Relaxed surfaces of MgLu2O4 (Fd-3m)

Miller indices refer to the conventional cell with roughly a = 9.0 Å. A slab's termination, or an adsorbate's site, needn't be the most stable one. Unless it was free, the lattice is the bulk crystal's, which may come from another functional.

A (100) slab (24 Lu, 12 Mg and 48 O atoms), relaxed in r2SCAN with the first 30 atoms held:
84
Lattice="6.443 0 0 0 12.886 0 0 0 28.9077" pbc="T T F"
Mg 3.222 4.832 12.176
Mg 3.222 11.275 12.176
Lu 0 0 13.315
O 1.53 1.611 13.258
O 4.913 1.611 13.258
Lu 0 3.222 13.315
Lu 0 6.443 13.315
O 1.53 8.054 13.258
O 4.913 8.054 13.258
Lu 0 9.665 13.315
O 1.53 4.832 13.372
O 4.913 4.832 13.372
O 1.53 11.275 13.372
O 4.913 11.275 13.372
Mg 3.222 1.611 14.454
Mg 3.222 8.054 14.454
O 0 3.302 15.536
O 0 6.362 15.536
O 0 9.746 15.536
O 0 12.805 15.536
Lu 1.611 4.832 15.593
Lu 4.832 4.832 15.593
Lu 1.611 11.275 15.593
Lu 4.832 11.275 15.593
O 3.222 3.302 15.65
O 3.222 6.362 15.65
O 3.222 9.746 15.65
O 3.222 12.805 15.65
Mg 0 1.611 16.732
Mg 0 8.054 16.732
O 1.528 4.832 8.703
O 4.922 4.832 8.702
Lu 3.221 9.714 8.788
O 1.771 11.275 8.76
O 4.67 11.275 8.762
Lu 3.221 12.836 8.788
O 1.756 1.793 8.882
O 4.685 1.787 8.882
Lu 3.224 3.334 8.905
Lu 3.225 6.329 8.906
O 1.755 7.87 8.882
O 4.685 7.877 8.881
Mg 0.006 3.382 9.059
Mg 0.006 6.283 9.058
Mg 0 11.275 9.773
O 3.222 0.024 10.933
O 3.221 9.641 10.933
O 3.223 3.16 11.01
O 3.223 6.505 11.011
O 0.002 0.041 11.104
Lu 1.62 1.543 11.054
Lu 4.825 1.541 11.053
O 0.001 2.975 11.061
O 0.001 6.689 11.062
Lu 1.62 8.121 11.054
Lu 4.825 8.123 11.053
O 0.002 9.623 11.104
Lu 3.182 0.048 17.824
O 4.778 4.832 17.819
Lu 3.182 9.617 17.824
O 4.644 11.275 17.751
O 4.796 1.524 17.936
O 1.673 1.633 17.904
Lu 3.271 3.248 17.941
O 1.745 4.832 17.851
Lu 3.271 6.417 17.941
O 1.673 8.032 17.904
O 4.796 8.141 17.935
O 1.663 11.275 17.91
Mg 6.178 11.275 18.924
Mg 6.422 4.832 19.147
O 3.141 0.007 20.04
O 3.3 2.809 20.03
O 3.301 6.856 20.03
O 3.142 9.657 20.04
Lu 4.928 1.461 20.078
Lu 1.547 1.652 20.055
O 6.391 3.018 20.093
O 6.392 6.647 20.093
Lu 1.547 8.013 20.055
Lu 4.928 8.203 20.077
O 0.196 9.755 20.13
O 0.195 12.796 20.13
Mg 1.972 11.275 20.183

A (100) slab (24 Lu, 12 Mg and 48 O atoms), relaxed in r2SCAN:
84
Lattice="9.1118 0 0 0 9.1118 0 0 0 28.9077" pbc="T T F"
O 2.282 0.032 8.625
O 0.008 6.869 8.623
Lu 4.586 0.114 8.79
O 4.487 2.223 8.812
Lu 2.369 2.266 8.844
Lu 9.037 4.566 8.788
O 6.928 4.664 8.812
Lu 6.885 6.782 8.842
O 0.151 2.266 8.862
O 2.067 4.434 8.857
O 4.717 7.084 8.854
O 6.886 8.999 8.864
Mg 8.973 0.178 8.951
Mg 1.922 7.229 9.143
Mg 5.7 3.451 9.825
O 0.048 4.586 10.928
O 4.565 9.101 10.93
O 8.917 0.235 11.003
O 2.222 2.328 10.978
Lu 2.333 4.532 11.004
O 2.443 6.709 10.993
Lu 4.62 6.814 11
O 6.823 6.927 10.975
Lu 6.749 0.085 11.08
O 6.858 2.291 11.143
Lu 9.061 2.403 11.076
O 4.527 4.622 11.109
Mg 3.414 1.172 12.165
Mg 7.977 5.735 12.164
Lu 0.011 0.035 13.21
O 2.335 4.641 13.231
O 4.511 6.817 13.228
Lu 2.29 6.868 13.219
O 6.884 0.094 13.264
O 9.058 2.267 13.261
Lu 4.565 4.586 13.324
O 0.075 6.94 13.292
O 2.217 9.082 13.312
Lu 6.828 2.322 13.358
O 4.606 2.361 13.407
O 6.786 4.541 13.408
Mg 1.151 3.453 14.429
Mg 5.682 8.009 14.429
Lu 2.268 0.03 15.535
O 4.616 4.526 15.547
Lu 0.005 6.878 15.501
O 2.227 6.917 15.451
O 0.047 9.097 15.451
O 4.498 0.085 15.628
O 2.322 2.261 15.63
Lu 4.543 2.312 15.639
O 6.758 2.384 15.567
Lu 6.821 4.591 15.648
O 9.061 4.649 15.595
O 6.887 6.823 15.597
Mg 7.968 1.179 16.695
Mg 3.418 5.728 16.693
O 2.306 0.066 17.749
O 9.087 6.846 17.715
Lu 0.084 4.641 17.779
Lu 6.884 6.959 17.783
O 6.785 0.03 17.931
O 4.39 2.153 17.866
Lu 2.213 2.258 17.859
O 0.01 2.371 17.884
O 2.268 4.545 17.929
O 7.028 4.791 17.855
O 4.611 6.884 17.881
Lu 4.5 9.088 17.855
Mg 1.133 8.007 19.034
Mg 4.911 2.673 19.716
Mg 6.972 4.734 19.908
O 9.017 0.108 20.046
Lu 9.06 2.226 20.017
O 2.115 2.528 20.004
O 9.059 4.443 19.995
O 2.346 6.779 20.046
Lu 4.464 6.822 20.014
O 6.682 6.822 19.996
O 4.766 8.99 20.002
Lu 6.908 0.01 20.071
Lu 2.247 4.67 20.069
O 6.825 2.313 20.236
O 4.551 4.588 20.234

A (100) slab (12 Lu, 6 Mg and 24 O atoms), relaxed in r2SCAN with the first 14 atoms held:
42
Lattice="6.443 0 0 0 6.443 0 0 0 27.826" pbc="T T F"
Mg 1.611 3.222 12.176
Lu 0 0 13.315
Lu 3.222 0 13.315
O 4.832 1.53 13.258
O 4.832 4.913 13.258
O 1.611 1.53 13.372
O 1.611 4.913 13.372
Mg 4.832 3.222 14.454
O 0.081 0 15.536
O 3.141 0 15.536
Lu 1.611 1.611 15.593
Lu 1.611 4.832 15.593
O 0.081 3.222 15.65
O 3.141 3.222 15.65
Mg 4.832 0 8.213
O 1.611 1.71 8.769
O 4.832 1.79 8.786
Lu 0.102 3.222 8.829
Lu 3.12 3.222 8.829
O 1.611 4.733 8.769
O 4.832 4.653 8.786
Mg 1.611 0 9.867
O 3.29 3.222 10.945
O 6.374 3.222 10.945
O 3.354 0 10.998
O 6.31 0 10.998
Lu 4.832 1.627 11.105
Lu 4.832 4.816 11.105
Mg 4.832 0 16.824
O 1.611 1.688 17.754
O 1.611 4.755 17.754
O 4.832 1.688 17.906
Lu 0.016 3.222 17.939
Lu 3.206 3.222 17.939
O 4.832 4.755 17.906
Mg 1.611 0 19.092
O 3.48 3.222 20.028
O 6.185 3.222 20.028
O 3.35 0 20.056
O 6.315 0 20.056
Lu 4.832 1.541 20.087
Lu 4.832 4.902 20.087

A (311) slab (32 Lu, 16 Mg and 64 O atoms), relaxed in r2SCAN:
112
Lattice="11.1596 0 0 3.7199 12.3374 0 0 0 26.2293" pbc="T T F"
Lu 6.649 6.427 7.733
O 7.427 4.666 8.206
O 8.296 7.408 8.224
O 5.381 1.923 8.29
O 8.049 10.842 8.304
O 1.527 1.257 8.444
O 2.95 7.49 8.415
O 4.155 10.591 8.529
O 2.263 4.303 8.599
Lu 9.295 5.564 8.948
Lu 3.261 2.394 9.008
Lu 5.996 11.645 9.032
Lu 9.281 12.333 8.995
Mg 10.943 1.82 9.124
Mg 12.374 8.006 9.07
Lu 4.519 8.69 9.239
Mg 6.418 3.271 9.344
Lu 3.661 5.678 9.25
Mg 8.15 9.148 9.35
O 5.64 6.726 9.477
O 10.314 3.715 9.599
O 11.132 6.558 9.609
O 12.186 9.823 9.632
O 9.483 0.668 9.656
O 4.669 3.913 9.984
O 6.337 9.588 9.992
O 3.819 0.542 10.077
Lu 13.927 11.083 10.094
Lu 12.157 4.611 10.302
O 8.492 5.832 10.878
O 9.304 8.905 11.041
O 4.716 11.988 11.005
O 10.169 12.095 10.98
O 1.978 2.805 11.067
O 7.466 2.878 11.083
O 2.75 5.841 11.124
O 3.682 9.041 11.103
Lu 8.336 0.881 11.459
Mg 6.527 6.435 11.457
Lu 11.14 10.131 11.457
Lu 9.328 3.905 11.697
Lu 10.261 6.985 11.668
Mg 4.57 0.293 11.84
Lu 3.691 3.86 11.898
Lu 5.449 10.191 11.882
Mg 1.053 1.33 12.182
Mg 2.767 7.601 12.2
O 12.908 11.287 12.172
O 10.202 1.997 12.297
O 11.144 5.04 12.255
O 11.978 8.164 12.294
O 5.537 5.036 12.598
O 6.45 8.154 12.575
O 4.664 2.081 12.704
O 7.321 11.107 12.68
Lu 8.328 9.211 13.057
Lu 6.551 3.127 13.173
O 7.559 1.231 13.549
O 10.215 10.256 13.526
O 9.343 7.301 13.631
O 8.429 4.184 13.654
O 2.901 4.173 13.935
O 4.677 10.341 13.932
Mg 12.113 4.737 14.029
O 3.735 7.298 13.974
Mg 13.827 11.007 14.047
O 1.971 1.051 14.058
Lu 9.43 2.147 14.348
Lu 11.188 8.477 14.331
Mg 10.309 12.044 14.39
Lu 5.552 8.433 14.533
Lu 4.618 5.353 14.561
Lu 3.74 2.206 14.773
Mg 8.353 5.903 14.772
Lu 6.543 11.456 14.771
O 11.198 3.297 15.126
O 12.13 6.496 15.106
O 7.413 9.46 15.146
O 4.711 0.243 15.249
O 10.164 0.349 15.224
O 5.575 3.432 15.188
O 12.902 9.532 15.162
O 6.388 6.506 15.352
Lu 2.722 7.726 15.928
Lu 0.952 1.254 16.135
O 8.542 2.749 16.237
O 10.21 8.425 16.245
O 11.061 11.796 16.152
O 2.693 2.514 16.597
O 3.747 5.779 16.62
O 4.566 8.622 16.63
O 5.397 11.669 16.573
O 9.24 5.612 16.752
Mg 6.73 3.189 16.88
Mg 8.462 9.066 16.885
Lu 10.361 3.648 16.99
Lu 11.218 6.66 16.979
Mg 3.937 10.518 17.105
Lu 5.598 0.004 17.234
Lu 8.883 0.692 17.197
Mg 2.505 4.331 17.159
Lu 11.618 9.943 17.221
Lu 5.584 6.773 17.281
O 12.616 8.034 17.631
O 10.724 1.747 17.7
O 11.929 4.847 17.815
O 13.352 11.081 17.785
O 6.831 1.496 17.926
O 9.498 10.415 17.94
O 6.584 4.929 18.006
O 7.453 7.672 18.024
Lu 8.231 5.91 18.496

A (310) slab (32 Lu, 16 Mg and 64 O atoms), relaxed in r2SCAN with the first 42 atoms held:
112
Lattice="9.1118 0 0 0 14.407 0 0 0 26.1539" pbc="T T F"
O 6.777 2.809 11.33
Lu 4.556 2.881 11.294
O 2.335 2.954 11.258
O 6.891 10.012 11.33
Lu 0 10.085 11.294
O 2.221 10.157 11.258
O 4.499 5.006 11.942
O 0.057 12.21 11.942
Mg 1.139 1.441 12.015
Lu 2.278 5.042 12.015
Mg 3.417 8.644 12.015
Lu 2.278 12.246 12.015
O 0.057 5.079 12.087
O 4.499 12.282 12.087
Lu 4.556 0 12.735
O 6.777 0.072 12.699
Lu 0 7.204 12.735
O 6.891 7.276 12.699
O 2.221 7.131 12.771
O 2.335 14.335 12.771
O 4.613 2.125 13.383
O 9.055 9.328 13.383
Lu 6.834 2.161 13.455
O 9.055 2.197 13.528
Mg 5.695 5.763 13.455
O 4.613 9.401 13.528
Lu 6.834 9.365 13.455
Mg 7.973 12.966 13.455
O 2.221 4.395 14.139
O 2.335 11.598 14.139
O 6.891 4.25 14.212
Lu 0 4.322 14.176
Lu 4.556 11.526 14.176
O 6.777 11.453 14.212
O 0.057 6.447 14.824
O 4.499 13.65 14.824
Mg 3.417 2.881 14.896
Lu 2.278 6.483 14.896
Mg 1.139 10.085 14.896
Lu 2.278 13.687 14.896
O 4.499 6.519 14.968
O 0.057 13.723 14.968
O 5.033 6.539 7.792
O 0.018 7.172 7.758
O 8.634 13.743 7.792
O 4.538 14.376 7.758
Lu 7.197 6.43 7.877
Lu 6.471 13.633 7.877
Lu 9.071 1.38 8.423
Lu 4.597 8.584 8.423
O 6.832 1.253 8.492
O 2.103 1.505 8.474
Mg 4.931 1.761 8.461
O 6.836 8.457 8.492
O 2.453 8.708 8.474
Mg 8.737 8.965 8.461
O 9.066 3.471 9.085
Mg 1.405 7.14 9.126
O 4.601 10.674 9.085
Mg 3.151 14.344 9.126
Lu 2.076 3.488 9.217
O 4.355 3.516 9.154
O 0.201 10.719 9.154
Lu 2.48 10.691 9.217
Lu 4.602 5.639 9.708
Lu 9.065 12.843 9.708
O 2.398 5.6 9.809
O 6.874 5.77 9.831
O 2.158 12.804 9.809
O 6.794 12.974 9.831
O 9.085 0.618 10.427
O 4.583 7.822 10.427
O 4.641 0.833 10.511
O 9.027 8.036 10.511
Mg 8.004 4.255 10.619
Mg 5.663 11.458 10.619
Lu 6.921 0.696 10.672
Lu 6.746 7.9 10.672
O 6.863 1.686 15.588
O 6.804 8.89 15.588
O 2.212 1.372 15.667
Lu 9.017 1.382 15.695
O 2.344 8.576 15.667
Lu 4.651 8.585 15.695
Mg 5.669 0.142 16.252
O 4.513 3.628 16.301
O 9.079 3.58 16.266
Mg 7.998 7.345 16.252
O 0.043 10.831 16.301
O 4.589 10.784 16.266
Lu 6.883 3.856 16.456
O 6.756 5.938 16.467
Lu 6.784 11.06 16.456
O 6.912 13.141 16.467
O 2.377 5.819 17.038
O 2.179 13.022 17.038
Lu 4.794 5.775 17.142
Lu 8.874 12.978 17.142
Mg 1.485 4.123 17.379
Mg 3.071 11.326 17.379
O 0.198 0.586 17.642
O 4.358 7.79 17.642
Lu 2.316 0.73 17.729
O 4.506 0.777 17.708
Lu 2.24 7.934 17.729
O 0.05 7.981 17.708
Lu 4.489 2.768 18.252
Lu 0.067 9.971 18.252
O 2.416 2.813 18.429
O 5.912 4.242 18.402
O 2.14 10.016 18.429
O 7.756 11.446 18.402

A (210) slab (20 Lu, 10 Mg and 40 O atoms), relaxed in r2SCAN with the first 23 atoms held:
70
Lattice="9.1118 0 0 -4.5559 10.1873 0 0 0 25.5297" pbc="T T F"
Mg 5.695 2.547 11.211
O -0.057 6.087 11.644
O 6.891 0.942 11.746
Lu 0 1.019 11.721
O 2.221 1.096 11.695
Lu -2.278 6.112 11.721
O 4.613 6.138 11.797
Mg -1.139 9.678 12.23
O 0.057 3.031 12.662
Lu 2.278 3.056 12.739
Lu 4.556 8.15 12.739
O 2.335 8.227 12.714
O 4.499 3.082 12.816
O -2.335 8.073 12.765
Mg 1.139 6.622 13.249
O 6.777 5.17 13.732
O 4.499 10.162 13.681
O 4.613 0.026 13.835
Lu 6.834 0 13.758
O 2.335 5.017 13.784
Lu 4.556 5.094 13.758
Mg -1.139 3.566 14.267
O 4.613 7.106 14.7
O 3.168 1.829 7.541
O 6.626 3.159 7.666
Lu 4.561 3.281 7.855
Mg 7.579 1.718 8.523
O 6.596 0.082 8.673
Lu 4.453 0.235 8.702
Lu 6.801 5.074 8.704
O 4.594 5.152 8.705
O -0.203 5.208 8.851
O -2.161 10.002 9.054
Lu 2.183 1.877 9.501
O 0.01 2.052 9.703
O 4.549 2.1 9.698
O -2.176 7.01 9.719
Mg -3.197 8.621 9.684
Lu 0.142 7.068 9.799
O 2.216 7.15 9.84
Mg 3.384 5.607 10.21
O 0.069 9.162 10.523
Lu 2.295 9.16 10.534
O 2.207 3.906 10.647
O 6.886 4.136 10.626
Lu 0.039 4.066 10.657
O 4.481 9.2 10.817
Lu -2.17 7.152 14.726
O 2.377 2.156 14.815
O 6.969 1.932 14.883
Lu 4.611 2.074 14.929
O 0.003 7.184 14.921
Mg 1.206 0.521 15.174
O -2.198 9.166 15.577
Lu 2.048 4.192 15.742
O 4.359 4.152 15.762
O 2.267 9.258 15.796
O -0.057 4.193 15.856
Lu -0.003 9.255 15.973
Mg 3.199 7.588 16.23
Lu 7.326 0.89 16.702
O 5.129 1.01 16.719
O 2.048 6.043 16.75
O -2.28 6.252 16.657
Mg 5.032 5.676 16.845
O 0.273 0.263 16.944
Lu -0.118 6.193 16.855
Lu -2.923 8.62 17.49
O 4.547 7.384 17.614
O -0.692 8.183 17.673
